Crystal record: BaHgPH (P4/nmm)

BaHgPH was derived from BaMgAsH (P4/nmm; itself a constructed crystal) by replacing Mg by Hg, then replacing As by P.

How was it computed?
PBEsol: plane-wave DFT (our DFT code), gave the structure
HSE06: hybrid DFT (our DFT code), relaxed for itself
PET-MAD-S 1.6: machine-learned potential, relaxed for itself
mBEEF: meta-GGA DFT (VASP), relaxed for itself

Computing times, on virtual CPUs of a shared AMD EPYC server
Method | k-points | One run
PBEsol (our DFT code) | 8×8×4 | 43 s on 1 CPU
mBEEF (VASP) | 8×8×4 | not given
r2SCAN (VASP) | 8×8×4 | not given
HSE06 (our DFT code) | 8×8×4 | 50 s on 6 CPUs
PET-MAD-S 1.6 | n/a | under 1 s on 1 CPU
One run is the wall time to compute the 8-atom cell from scratch, at fixed geometry with those k-points, plus any analysis of its bands, orbitals and charges, which differs between methods.

Spin-orbit coupling is left out of the properties listed below, though the crystal holds Hg. The formation energy's elemental references include orthorhombic P. mBEEF is a meta-GGA that was fitted to molecules, solids and adsorption together. mBEEF typically makes a semiconductor's gap 0.5 eV too narrow.

Where are the atoms?
The crystal is tetragonal (P4/nmm). Its primitive cell in POSCAR format:
BaHgPH
1.0
-4.3763 0 0
0 -4.3763 0
0 0 8.7916
H Hg P Ba
2 2 2 2
Direct
0 0 0.5
0.5 0.5 0.5
0 0 0
0.5 0.5 0
0.5 0 0.8152
0 0.5 0.1848
0.5 0 0.3388
0 0.5 0.6612

Ba has 4 H at 2.61 Å.

What is known of its stability?
At 0 K, PBEsol finds no imaginary vibration at the zone centre, though HSE06 finds it unstable against strain.

What does the calculation predict?
Band gap (eV): PBEsol gives 0.00, HSE06 gives 0.28, mBEEF gives 0.00
Formation energy (eV/atom): PBEsol gives −0.487, HSE06 gives −0.502, PET-MAD-S 1.6 gives −0.525, mBEEF gives −0.490
Volume per atom (Å³): PBEsol gives 21.05, HSE06 gives 22.22, PET-MAD-S 1.6 gives 22.12, mBEEF gives 22.76
Bulk modulus (GPa): PBEsol gives 43, PET-MAD-S 1.6 gives 36
Shear modulus (GPa): PBEsol gives 19, PET-MAD-S 1.6 gives 19
Debye temperature from elasticity (K): PBEsol gives 194, PET-MAD-S 1.6 gives 197

It has no band gap in PBEsol.